Relaxed surfaces of Cs3SeS4 (P-1)

Miller indices refer to the conventional cell with roughly a = 6.7 Å, b = 10.4 Å, c = 17.7 Å, alpha = 79.7°, beta = 83.6°, gamma = 74.0°. A slab's termination, or an adsorbate's site, needn't be the most stable one. Unless it was free, the lattice is the bulk crystal's, which may come from another functional.

A (001) slab (12 Cs, 16 S and 4 Se atoms), relaxed in r2SCAN+rVV10 with the first 12 atoms held:
32
Lattice="6.6971 0 0 2.8532 9.9599 0 0 0 31.1448" pbc="T T F"
Cs 7.689 4.82 14.142
S 9.121 9.931 14.421
Cs 2.946 0.673 14.742
S 4.319 5.702 14.769
S 6.321 1.726 15.523
S 5.596 7.147 15.486
S 6.071 6.745 17.472
Cs 2.695 7.862 17.483
S 6.532 1.285 17.556
S 7.275 5.094 17.595
Cs 3.997 3.756 17.698
S 1.807 0.955 18.018
Cs 7.534 8.537 8.091
S 4.243 7.243 8.286
S 7.056 1.329 8.447
S 5.438 5.608 8.57
Cs 2.125 4.447 8.844
S 2.293 0.991 8.996
S 5.906 5.394 10.593
S 2.533 0.922 11.053
S 7.213 6.867 11.202
Cs 5.846 2.012 11.578
S 2.546 2.814 11.896
Cs 3.834 7.789 11.879
Cs 7.03 3.302 20.597
Cs 5.13 8.433 20.64
Se 8.484 9.893 20.845
Se 3.733 5.045 20.882
Se 0.232 0.445 22.803
Se 5.082 5.476 22.818
Cs 3.766 2.107 23.004
Cs 8.549 7.06 23.108

A (111) slab (24 Cs, 32 S and 8 Se atoms), relaxed in r2SCAN+rVV10:
64
Lattice="10.6759 0 0 4.2528 17.6986 0 0 0 26.2522" pbc="T T F"
S 5.42 2.822 8.146
Cs 10.579 5.73 8.175
S 9.897 2.364 8.523
Cs 5.968 6.217 8.508
S 8.475 8.659 8.512
Cs 5.953 17.329 8.462
Cs 12.534 11.958 8.558
Cs 11.432 17.433 8.559
S 3.897 9.117 8.738
Cs 6.484 11.755 8.674
S 3.489 2.929 8.778
Se 8.668 14.987 9.132
Se 14.08 14.98 9.269
S 3.055 4.821 9.535
S 9.998 9.539 9.598
S 9.502 11.506 10.081
S 8.853 2.497 10.276
S 4.717 9.416 10.598
S 8.397 4.491 10.694
Se 8.576 16.678 10.829
Se 14.038 16.682 10.957
S 4.087 5.187 11.291
S 4.139 11.271 11.343
Cs 1.319 2.317 11.477
S 10.049 5.429 11.531
Cs 12.512 7.815 11.49
Cs 5.605 2.071 11.631
Cs 11.249 14.389 11.637
Cs 6.066 14.377 11.699
S 8.333 11.627 11.765
Cs 7.741 8.205 11.925
S 12.837 11.249 11.892
Cs 8.219 4.646 14.327
S 3.123 1.602 14.36
S 7.627 1.224 14.488
Cs 10.354 10.779 14.621
Cs 8.963 16.16 14.615
Cs 14.146 16.172 14.554
S 5.91 7.421 14.721
Cs 3.447 5.035 14.762
Cs 3.964 10.533 14.775
S 1.144 1.58 14.91
S 11.872 7.663 14.961
Se 6.174 13.868 15.295
Se 11.637 13.871 15.423
S 7.562 8.359 15.558
S 11.242 3.435 15.654
S 7.106 10.354 15.976
S 6.457 1.345 16.171
S 5.961 3.312 16.654
S 2.229 8.03 16.717
Se 6.132 15.569 16.983
Se 11.544 15.562 17.12
S 1.386 3.733 17.514
S 12.471 9.922 17.474
Cs 9.475 1.096 17.578
Cs 3.425 0.893 17.694
S 7.484 4.192 17.74
Cs 9.992 6.633 17.744
S 6.062 10.486 17.73
Cs 8.78 13.116 17.693
Cs 3.583 13.22 17.79
Cs 5.38 7.121 18.077
S 10.539 10.028 18.106

A (1-10) slab (36 Cs, 48 S and 12 Se atoms), relaxed in r2SCAN+rVV10 with the first 34 atoms held:
96
Lattice="13.7988 0 0 3.3301 17.3688 0 0 0 31.0009" pbc="T T F"
Cs 12.963 7.582 13.022
Cs 8.801 9.655 13.147
S 13.052 4.117 13.417
Cs 5.44 6.967 13.559
Cs 9.589 4.218 13.807
Cs 14.274 16.119 13.778
Cs 7.242 16.111 13.879
S 5.62 11.004 14.338
S 6.025 3.664 14.486
Cs 2.488 3.974 14.853
S 13.667 10.952 14.895
S 5.448 13.024 14.851
S 11.74 10.233 14.953
Se 10.917 16.297 15.138
Se 3.835 16.213 15.171
S 12.693 4.185 15.431
S 8.283 7.235 15.517
S 4.317 9.87 15.484
S 13.706 12.921 15.57
Se 8.766 0.893 15.83
Se 1.683 0.809 15.863
S 14.659 6.872 16.048
S 7.152 4.081 16.15
S 12.732 6.153 16.106
Cs 10.113 13.131 16.148
S 6.575 13.441 16.515
S 6.98 6.101 16.663
Cs 5.358 0.994 17.122
Cs 12.125 0.986 17.223
Cs 3.012 12.887 17.194
Cs 7.16 10.138 17.442
S 13.347 12.988 17.584
Cs 3.8 7.45 17.854
Cs 13.436 9.523 17.979
Cs 8.505 7.842 8.348
Cs 15.19 7.923 8.347
S 8.109 4.371 8.461
S 1.088 4.544 8.715
Cs 4.583 3.897 9.155
Cs 16.349 16.233 9.398
S 15 11.144 9.476
Cs 9.571 16.146 9.466
Cs 11.502 4.107 9.771
S 14.89 13.145 9.945
S 8.893 10.911 10.032
S 6.974 10.192 10.265
Se 6.187 16.612 10.277
Se 13.023 16.549 10.407
S 7.917 4.34 10.5
S 3.842 7.113 10.526
S 13.546 10.068 10.488
S 9.012 12.911 10.547
S 1.553 4.536 10.712
Se 4.17 1.022 11.204
Se 10.96 1.042 11.236
S 8.042 6.257 11.29
S 10.004 6.896 11.287
Cs 5.591 13.234 11.28
S 2.088 6.449 11.39
S 15.846 13.553 11.737
Cs 12.29 12.937 12.185
Cs 0.73 1.153 12.418
Cs 7.559 1.213 12.467
Cs 2.592 10.165 12.503
S 8.842 13.186 12.584
S 3.758 3.919 18.416
Cs 10.008 6.94 18.498
Cs 5.041 15.892 18.533
Cs 11.87 15.953 18.583
Cs 14.109 4.168 18.816
S 10.553 3.552 19.264
S 10.512 10.656 19.611
Cs 7.009 3.871 19.721
S 2.596 10.209 19.714
S 4.558 10.848 19.711
Se 8.43 16.083 19.797
Se 15.439 16.063 19.765
S 11.047 12.569 20.289
S 3.588 4.194 20.454
S 12.853 7.037 20.513
S 8.758 9.993 20.475
S 4.684 12.765 20.501
Se 13.376 0.556 20.594
Se 6.414 0.494 20.724
S 5.627 6.913 20.736
S 3.708 6.194 20.968
S 11.509 3.96 21.056
Cs 14.897 12.998 21.229
Cs 3.029 0.96 21.535
S 11.399 5.961 21.525
Cs 10.051 0.873 21.602
Cs 8.018 13.208 21.846
S 11.512 12.562 22.286
S 4.492 12.734 22.54
Cs 11.21 9.182 22.654
Cs 4.096 9.264 22.653

A (1-10) slab (60 Cs, 80 S and 20 Se atoms), relaxed in r2SCAN+rVV10 with the first 34 atoms held:
160
Lattice="13.7988 0 0 3.3301 17.3688 0 0 0 40.6651" pbc="T T F"
Cs 3.8 7.45 17.854
Cs 13.436 9.523 17.979
S 3.888 3.985 18.249
Cs 10.075 6.836 18.391
Cs 14.224 4.086 18.639
Cs 5.111 15.987 18.61
Cs 11.877 15.98 18.711
S 10.256 10.872 19.17
S 10.661 3.532 19.318
Cs 7.123 3.843 19.685
S 4.503 10.82 19.727
S 10.084 12.892 19.683
S 2.576 10.101 19.785
Se 8.47 16.081 20.003
Se 15.552 16.165 19.97
S 3.53 4.053 20.263
S 12.918 7.103 20.349
S 8.952 9.738 20.316
S 4.542 12.789 20.402
Se 6.318 0.677 20.695
Se 13.401 0.761 20.662
S 3.568 6.022 20.938
S 5.495 6.741 20.88
S 11.787 3.949 20.982
Cs 14.748 12.999 20.98
S 11.21 13.309 21.347
S 11.615 5.969 21.495
Cs 9.993 0.862 21.954
Cs 7.647 12.755 22.026
Cs 2.961 0.854 22.055
Cs 11.796 10.006 22.274
S 4.183 12.856 22.416
Cs 8.435 7.318 22.686
Cs 4.272 9.391 22.811
Cs 15.159 7.805 8.428
S 7.449 4.364 8.552
Cs 7.296 7.899 8.75
Cs 9.517 16.264 9.174
Cs 16.154 16.406 9.235
S 15.07 11.248 9.337
Cs 10.882 3.926 9.445
Se 6.063 17.291 9.49
Cs 4.105 3.406 9.573
S 14.878 13.248 9.795
S 14.467 4.68 9.862
S 8.498 11.242 9.987
S 4.216 7.106 10.194
Se 12.882 16.651 10.419
S 13.789 10.118 10.507
S 6.578 10.763 10.537
S 7.597 4.262 10.593
S 9.001 13.146 10.671
S 9.842 6.817 11.046
Se 10.852 1.06 11.383
Se 4.017 0.343 11.47
S 1.768 5.07 11.546
S 7.953 6.122 11.466
S 2.61 6.957 11.472
S 15.907 13.758 11.524
Cs 5.747 14.157 11.488
Cs 12.378 12.907 12.123
Cs 3.052 10.485 12.205
Cs 0.67 1.142 12.375
Cs 7.394 1.128 12.583
Cs 13.059 7.408 12.721
S 8.962 13.242 12.722
Cs 8.924 9.709 13.002
Cs 5.428 7.033 13.543
S 12.925 3.956 13.561
Cs 9.561 4.106 13.794
Cs 14.249 16.037 13.878
S 5.777 10.973 14.414
Cs 7.45 15.912 14.549
S 5.937 3.719 14.561
S 11.946 10.14 14.764
S 13.854 10.914 14.824
Cs 2.411 4.004 14.874
S 5.624 12.962 14.981
Se 3.919 16.2 15.144
Se 10.962 16.29 15.272
S 8.347 7.261 15.437
S 4.327 9.872 15.402
S 13.769 12.88 15.492
S 12.593 4.246 15.556
Se 1.717 0.814 15.876
Se 8.778 0.917 15.921
S 12.715 6.276 16.01
S 14.673 6.913 15.963
Cs 10.21 12.982 16.076
S 7.125 4.168 16.173
S 7.019 6.201 16.621
S 6.611 13.3 16.76
Cs 12.153 0.992 17.215
Cs 5.413 1.074 17.209
Cs 3.031 12.821 17.161
Cs 7.127 9.985 17.483
S 13.373 12.969 17.508
S 8.498 3.872 23.157
Cs 14.744 6.857 23.182
Cs 5.041 4.02 23.504
Cs 16.457 15.767 23.457
Cs 9.717 15.85 23.45
S 1.461 3.542 23.905
S 14.851 10.641 24.044
S 14.745 12.674 24.492
Cs 11.66 3.86 24.589
S 7.197 9.928 24.702
S 9.156 10.565 24.655
Se 13.093 15.925 24.744
Se 6.355 16.027 24.789
S 9.278 12.596 25.109
S 8.101 3.962 25.173
S 13.524 9.581 25.229
S 3.745 6.97 25.263
Se 10.909 0.551 25.393
Se 4.153 0.642 25.521
S 2.448 3.88 25.685
S 8.017 5.927 25.841
Cs 5.66 12.838 25.791
S 9.925 6.702 25.901
Cs 0.622 0.929 26.116
S 15.934 13.123 26.104
S 2.295 5.869 26.252
Cs 7.622 0.804 26.788
Cs 12.309 12.735 26.872
Cs 2.644 9.808 27.122
S 8.945 12.886 27.104
Cs 12.947 7.133 27.663
S 12.909 3.6 27.943
Cs 8.811 9.434 27.944
Cs 14.476 15.714 28.082
Cs 7.402 15.7 28.29
Cs 9.493 3.934 28.542
Cs 5.02 6.356 28.461
S 5.963 3.084 29.141
S 6.304 11.771 29.119
Cs 2.324 2.684 29.177
S 5.462 9.884 29.193
S 13.918 10.719 29.199
Se 4.055 16.499 29.195
Se 11.018 15.781 29.283
S 12.029 10.024 29.619
S 12.87 3.695 29.994
S 1.494 6.079 30.128
S 14.273 12.58 30.072
Se 8.989 0.19 30.246
S 8.082 6.724 30.158
S 3.856 9.735 30.471
S 13.373 5.6 30.678
S 7.404 12.162 30.803
S 6.992 3.593 30.87
Cs 3.967 13.435 31.092
Cs 10.989 12.915 31.22
Se 5.338 16.92 31.175
S 6.801 5.594 31.328
Cs 5.716 0.436 31.43
Cs 12.353 0.577 31.491
Cs 14.575 8.943 31.915
S 14.422 12.478 32.113
Cs 6.711 9.037 32.238

A (01-1) slab (24 Cs, 32 S and 8 Se atoms), relaxed in r2SCAN+rVV10 with the first 28 atoms held:
64
Lattice="6.6971 0 0 1.881 21.5063 0 0 0 30.9446" pbc="T T F"
S 7.073 9.98 12.588
Cs 5.027 19.069 12.74
Cs 3.751 8.728 12.977
Se 2.934 16.257 13.004
S 4.108 1.113 13.217
S 7.126 8.054 13.355
Cs 5.726 4.938 13.628
Se 1.658 18.099 13.843
S 2.356 3.911 13.971
Cs 0.732 0.445 14.113
S 6.862 11.361 14.145
Cs 6.382 15.026 14.315
S 3.633 2.48 14.714
S 4.89 11.539 14.684
S 3.954 7.272 16.231
S 4.578 19.718 16.261
Cs 3.086 16.231 16.63
Cs 6.855 9.306 16.832
S 2.607 19.897 16.8
S 5.232 5.84 16.974
Se 7.81 13.159 17.101
Cs 1.861 4.813 17.317
S 0.461 1.697 17.59
S 3.479 8.638 17.727
Se 6.535 15.001 17.941
Cs 3.837 1.023 17.967
Cs 4.441 12.189 18.205
S 2.395 21.278 18.356
S 1.208 13.553 8.111
Cs 5.077 0.492 8.62
S 6.325 3.901 8.591
S 2.477 12.05 8.691
S 4.403 4.561 8.799
Cs 5.83 10.88 8.994
Cs 4.11 15.41 8.968
Se 4.873 18.946 9.123
S 4.228 7.895 9.609
Cs 0.877 6.946 9.682
S 7.397 14.695 9.781
Se 3.718 20.892 9.908
S 4.199 5.947 10.336
Cs 8.241 18.197 10.309
Cs 2.054 2.707 10.74
S 6.165 13.653 11.055
S 5.308 1.974 11.791
Cs 2.72 12.886 12.184
Cs 6.748 18.372 18.76
S 2.279 7.778 19.154
S 3.304 17.604 19.89
Cs 5.534 7.044 20.204
S 3.388 3.804 20.608
Cs 1.227 13.06 20.636
Se 5.751 10.366 21.036
S 2.072 16.562 21.163
S 3.359 1.856 21.335
Cs 6.71 2.805 21.263
Se 4.596 12.312 21.822
Cs 5.359 15.848 21.977
Cs 3.638 20.378 21.95
S 3.184 5.19 22.146
Cs 2.51 9.259 22.324
S 6.992 19.207 22.254
S 1.262 5.85 22.354
S 1.564 17.704 22.834

A (010) slab (36 Cs, 48 S and 12 Se atoms), relaxed in r2SCAN+rVV10:
96
Lattice="6.6971 0 0 -1.9629 17.5759 0 0 0 45.8563" pbc="T T F"
S -0.457 11.259 7.8
Cs 2.108 15.65 8.201
S -0.273 13.175 8.565
Cs 2.955 10.891 9.105
S -0.379 9.891 9.341
S 4.706 13.831 9.495
Cs 2.299 3.293 10.056
Se 3.345 0.198 10.795
S 5.596 3.694 11.09
Cs 5.823 7.233 11.267
Se 1.524 15.513 11.538
S 2.485 6.264 12.076
Cs -0.044 12.462 12.078
Cs 4.83 16.487 12.082
S 3.785 10.479 12.532
S 4.381 3.543 12.739
S 3.288 12.373 13.247
S 3.837 5.45 13.401
S 5.104 9.531 13.808
Cs 0.914 3.534 14.033
Cs 3.312 0.216 14.354
Cs 1.769 8.761 14.622
S 2.121 12.204 14.922
Se 6.595 0.097 15.624
Se -1.022 15.524 15.565
Cs -1.252 12.173 16.194
S 0.466 6.197 16.393
S 2.755 2.57 16.991
Cs 3.844 5.837 17.026
Cs 2.498 14.934 17.221
S 0.764 2.926 17.333
S 3.147 9.686 17.939
S 0.497 4.893 18.006
S 2.95 11.63 18.686
Cs -0.161 8.796 18.904
Cs -0.726 17.052 18.866
S 0.981 12.065 19.074
S 3.207 8.344 19.521
Cs 4.954 2.314 19.742
Se 2.702 16.564 20.488
Se 3.949 14.525 20.586
S 1.527 2.197 21.084
Cs 1.932 5.667 21.244
Cs 2.953 11.007 22.017
Cs 0.59 14.211 22.016
S 5.258 4.926 22.082
S 0.044 8.911 22.456
S 0.324 2.104 22.738
S -0.424 10.829 23.119
S -0.144 4.022 23.4
Cs 3.644 1.925 23.839
S 1.339 8.007 23.774
Cs 4.044 16.298 23.84
Cs 4.665 7.265 24.612
S 5.069 10.735 24.772
Se 0.685 15.983 25.27
Se 1.932 13.944 25.368
Cs 1.643 10.618 26.115
S 3.39 4.589 26.336
S 5.616 0.867 26.782
Cs 0.06 4.137 26.952
Cs -1.337 13.457 26.991
S 3.647 1.302 27.17
S -0.598 8.04 27.85
S 3.45 3.247 27.917
S -0.864 10.007 28.523
Cs 2.136 15.575 28.636
Cs 2.753 7.096 28.83
S 3.842 10.363 28.865
S -0.566 6.736 29.463
Cs 1.151 0.76 29.663
Se 0.002 12.835 30.232
Se -1.041 14.985 30.291
S 4.476 0.729 30.934
Cs 4.828 4.172 31.234
Cs 3.285 12.716 31.503
Cs -1.014 9.399 31.823
S 1.493 3.401 32.049
S 2.76 7.482 32.455
S 3.308 0.559 32.609
S 2.215 9.39 33.118
S 2.812 2.454 33.324
Cs 6.641 0.47 33.778
S 4.111 6.668 33.78
Cs -0.196 14.021 33.774
Se 3.11 14.995 34.319
Cs 0.774 5.699 34.59
S 1.001 9.238 34.766
Se 3.252 12.734 35.061
Cs 4.298 9.639 35.8
S -0.072 16.678 36.362
S 0.279 3.042 36.515
Cs 3.642 2.041 36.751
S -1.79 17.333 37.291
Cs 2.526 14.858 37.655
S 0.357 1.674 38.057

A (-112) slab (36 Cs, 48 S and 12 Se atoms), relaxed in r2SCAN+rVV10 with the first 40 atoms held:
96
Lattice="13.7988 0 0 -1.1985 19.6465 0 0 0 30.4537" pbc="T T F"
Cs 11.651 3.257 12.643
S 8.097 5.77 12.662
S 8.058 3.724 13.043
S 5.62 11.385 13.009
S -0.093 13.66 13.139
S 2.345 5.999 13.173
Cs 12.963 7.759 13.547
S -0.132 11.614 13.52
Cs 10.113 14.128 13.539
S 2.517 3.988 13.72
S 6.575 14.578 13.705
S 11.74 11.017 13.924
Cs 5.44 7.488 14.316
Cs 5.111 17.826 14.277
Cs 11.877 17.869 14.369
S 4.317 10.962 14.564
Cs 3.012 14.43 14.569
S -0.452 14.71 14.859
Se 4.13 1.054 15.01
Se 10.847 0.997 15.08
Se 1.753 18.65 15.374
Se 8.47 18.593 15.444
S 13.052 4.936 15.595
Cs 9.589 5.217 15.885
S 8.283 8.685 15.889
Cs 0.723 1.778 16.085
Cs 7.16 12.158 16.137
Cs 7.49 1.821 16.176
S 0.86 8.63 16.53
S 6.025 5.068 16.748
S 10.084 15.659 16.734
Cs 2.488 5.519 16.915
S 12.732 8.032 16.934
Cs -0.363 11.887 16.907
S 12.693 5.986 17.315
S 10.256 13.648 17.281
S 6.98 8.261 17.445
S 4.542 15.923 17.411
S 4.503 13.877 17.792
Cs 0.949 16.39 17.81
S 1.105 11.042 8.311
S 8.699 11.338 8.782
S 1.251 9.068 8.888
Cs 8.554 5.807 9.311
S 8.708 9.328 9.289
Cs 5.217 11.697 9.325
S 1.691 12.332 9.82
Cs 1.124 5.413 9.85
S 6.865 8.698 9.99
Cs 0.332 15.705 10.12
S -0.279 8.516 10.186
Cs 12.005 11.664 10.283
Cs 7.111 15.748 10.36
S 8.525 12.472 10.497
Se 4.909 18.584 10.889
Se 11.957 18.563 10.873
Se 10.778 16.489 11.122
Se 3.745 16.501 11.237
S 8.437 2.765 11.265
S 3.715 6.357 11.658
Cs 5.023 2.598 11.779
Cs 8.555 19.191 11.911
Cs 2.488 9.735 11.988
Cs 1.514 19.2 11.955
S 10.039 6.366 12.345
S 1.441 2.876 12.359
S 5.419 13.395 12.483
Cs 8.784 9.683 12.667
Cs 3.817 9.963 17.787
S 7.181 6.251 17.971
S 2.561 13.281 18.109
S 11.16 16.771 18.095
Cs 11.087 0.446 18.498
Cs 4.046 0.456 18.543
Cs 10.113 9.912 18.466
Cs 7.578 17.048 18.675
S 8.885 13.289 18.795
Se 8.855 3.146 19.217
S 4.164 16.881 19.189
Se 1.822 3.157 19.332
Se 0.643 1.083 19.581
Se 7.691 1.063 19.565
S 4.075 7.175 19.957
Cs 5.489 3.898 20.094
Cs 0.596 7.982 20.171
Cs 12.268 3.941 20.333
S 12.879 11.131 20.268
S 5.735 10.948 20.464
S 10.91 7.315 20.634
Cs 11.476 14.233 20.604
Cs 7.383 7.949 21.129
Cs 4.047 13.84 21.143
S 3.892 10.318 21.164
S 11.349 10.579 21.566
S 3.901 8.308 21.671
S 11.496 8.605 22.143

A (-114) slab (48 Cs, 64 S and 16 Se atoms), relaxed in r2SCAN+rVV10 with the first 46 atoms held:
128
Lattice="13.7988 0 0 -5.727 25.6364 0 0 0 30.5551" pbc="T T F"
S 5.62 9.995 12.65
Cs 8.801 8.211 12.884
S 3.648 4.852 12.992
S -0.132 10.381 13.055
Cs 3.012 13.386 13.106
S -0.452 13.747 13.286
S 10.024 5.014 13.614
S -2.059 9.953 13.635
S 8.417 1.22 13.963
Cs 4.953 1.581 14.143
S 8.097 4.585 14.194
S 4.317 10.114 14.257
Cs -0.835 6.756 14.365
S 2.345 4.972 14.6
S 10.084 15.266 14.738
Se 7.567 23.001 14.706
Se 0.485 22.971 14.791
S 1.39 1.729 15.007
Cs 11.651 2.209 15.014
Cs -4.053 20.047 14.973
Cs 2.714 20.118 15.045
S 8.058 2.783 15.235
Cs 5.44 6.757 15.181
Cs 7.16 11.767 15.342
S 4.542 15.74 15.288
Cs 0.949 16.314 15.509
S -2.589 16.794 15.516
Cs 4.16 24.042 15.478
Cs -2.872 24.113 15.55
Se 6.389 21.189 15.733
S 2.517 3.257 15.786
Se -0.694 21.159 15.818
S 10.256 13.552 15.923
Cs -0.363 11.768 16.158
S 8.283 8.409 16.266
S 4.503 13.938 16.329
Cs 7.647 16.942 16.38
S 4.183 17.303 16.56
S 0.86 8.57 16.888
S 2.576 13.509 16.909
S -0.747 4.777 17.237
Cs 9.589 5.138 17.417
S -1.067 8.142 17.468
S 8.952 13.671 17.531
Cs 3.8 10.312 17.639
S 6.98 8.528 17.874
S 1.497 7.223 8.205
Cs 11.942 4.867 8.319
S 9.496 8.446 8.636
Cs 6.094 9.42 8.793
S 2.483 8.876 8.911
S 12.163 1.831 9.688
Cs 4.439 4.689 9.666
S 1.176 5.839 9.716
Cs -1.024 9.537 9.707
S 9.243 6.74 9.793
S 9.332 10.129 9.808
S 7.262 6.482 10.294
S 5.701 1.702 10.595
S -1.801 23.35 10.604
S 3.726 1.107 10.657
Cs 8.593 23.278 10.944
Cs 8.644 3.158 11.019
S -0.385 6.351 10.961
S 5.514 11.675 11.433
Se 2.863 19.489 11.518
Se -4.197 19.556 11.52
S 11.512 1.543 11.622
Cs 1.466 24.275 11.597
Cs 5.098 16.745 11.707
S 4.965 23.867 11.722
Cs 0.885 2.887 11.81
S -2.197 24.988 11.751
S -0.097 12.187 12.004
Cs -1.949 16.845 12
Cs 10.109 12.775 12.131
Cs 2.483 8.07 12.238
S 6.484 13.285 12.242
Cs -0.513 20.575 12.266
Cs 6.192 20.62 12.318
Se 1.697 17.6 12.421
S 6.223 25.317 12.434
Se 8.451 17.714 12.557
Se 4.166 0.762 18.093
Se 10.95 0.841 18.11
S 5.993 5.253 18.185
S 0.677 18.773 18.161
Cs 0.74 23.555 18.205
Cs 7.505 23.639 18.209
Cs 2.446 5.723 18.294
Cs 10.089 10.355 18.357
S -1.088 6.337 18.511
Cs 0.739 1.867 18.673
Cs 7.535 1.933 18.743
Cs -2.019 15.56 18.699
S 9.09 19.251 18.732
S 1.159 16.9 18.921
Cs 5.422 19.969 18.931
S 1.897 20.251 18.882
S 7.121 6.749 19.02
Se -2.7 24.527 19.085
Se 4.104 24.591 19.076
S -0.878 12.068 19.538
Cs 4.07 15.335 19.489
Cs -1.682 20.867 19.548
S 8.929 17.48 19.803
S 6.946 16.918 19.939
S 8.713 20.859 19.923
S 5.787 12.012 19.996
Cs 0.46 8.877 20.561
S 3.897 8.436 20.661
S 3.896 11.81 20.777
S 0.52 16.509 20.843
Cs 8.388 14.065 20.888
S -2.297 12.206 21.032
Se 8.597 4.445 21.153
Se 1.581 4.323 21.295
S 10.822 8.89 21.462
Cs 3.654 1.298 21.631
Cs 10.615 1.292 21.628
Cs 5.136 5.224 21.644
Cs 7.192 9.071 21.579
S 3.727 10.066 21.901
Cs 12.005 5.325 21.972
Cs 0.894 13.399 22.047
Se 0.288 2.502 22.162
Se 7.368 2.653 22.173
S -2.212 10.585 22.332

A (1-11) slab (36 Cs, 48 S and 12 Se atoms), relaxed in r2SCAN+rVV10 with the first 48 atoms held:
96
Lattice="13.7988 0 0 -1.3051 18.1555 0 0 0 32.0038" pbc="T T F"
S 13.052 3.237 12.813
Se -0.8 15.843 13.1
Se 6.282 15.932 13.091
Cs 9.589 3.231 13.216
Cs 5.478 12.612 13.222
Cs 12.963 6.682 13.355
S 6.025 2.516 13.723
Cs 5.44 5.947 13.709
Cs 2.525 9.383 13.672
S 1.94 12.813 13.658
Cs 8.801 8.647 14.026
Cs 2.488 2.717 14.159
Cs 12.175 12.099 14.165
Se 0.378 17.552 14.29
Se 7.46 17.642 14.281
S 8.712 12.092 14.568
S 12.693 2.766 14.772
S 7.152 2.475 15.438
S 5.62 9.63 15.533
Cs 4.053 17.396 15.553
Cs 10.82 17.362 15.648
S 8.283 5.684 15.667
S 12.732 4.484 15.947
S 11.74 8.723 15.922
S 0.86 5.193 16.082
S -0.132 9.432 16.057
S 4.317 8.232 16.336
Cs 0.475 14.71 16.356
S 6.98 4.286 16.47
Cs 7.242 14.676 16.451
S 5.448 11.441 16.566
S -0.093 11.15 17.232
S 3.888 1.824 17.435
Se 3.835 14.43 17.723
Se 10.917 14.519 17.714
Cs 0.425 1.818 17.839
Cs 10.113 11.199 17.844
Cs 3.8 5.269 17.977
S 10.661 1.103 18.346
Cs 10.075 4.534 18.331
Cs 7.16 7.969 18.295
S 6.575 11.4 18.281
Cs -0.363 7.234 18.649
Cs 7.123 1.304 18.782
Cs 3.012 10.685 18.788
Se 5.013 16.139 18.913
Se 12.096 16.229 18.903
S -0.452 10.679 19.191
S 8.127 5.128 7.849
Cs 4.761 5.059 8.445
Cs 11.171 3.451 8.527
Se 10.44 -0.001 8.89
S 1.44 3.862 8.943
Cs 8.834 8.407 8.99
Cs 0.437 7.26 9.464
S 7.918 4.357 9.743
S 2.543 3.77 10.669
Cs 0.573 0.636 10.92
Se 11.071 1.137 10.902
S 1.058 10.939 10.926
Cs 7.678 0.651 11.007
S 3.465 7.043 11.014
S 8.206 5.852 11.159
S 10.207 6.309 11.296
S 7.002 9.987 11.406
S 8.898 10.805 11.442
S -0.378 9.678 11.723
Cs 9.553 15.926 11.658
S 2.323 5.511 11.798
S 0.907 12.775 11.85
Cs 2.566 15.78 12.124
S 8.94 12.534 12.571
S 3.66 1.382 19.433
Cs 8.729 16.291 19.88
S 11.693 1.141 20.154
S 10.278 8.405 20.206
S 12.978 4.238 20.28
Cs 1.742 16.145 20.345
S 3.702 3.111 20.562
S 5.598 3.93 20.598
S 2.393 7.607 20.708
S 4.395 8.064 20.844
S 9.135 6.873 20.99
Cs 4.923 13.265 20.997
S 11.542 2.977 21.078
Se 1.53 12.78 21.102
Cs 12.027 13.28 21.084
S 10.057 10.146 21.335
S 4.682 9.559 22.261
Cs 12.163 6.656 22.54
Cs 3.766 5.509 23.014
S 11.16 10.054 23.061
Se 2.16 13.917 23.114
Cs 1.43 10.465 23.477
Cs 7.839 8.857 23.559
S 4.473 8.788 24.155
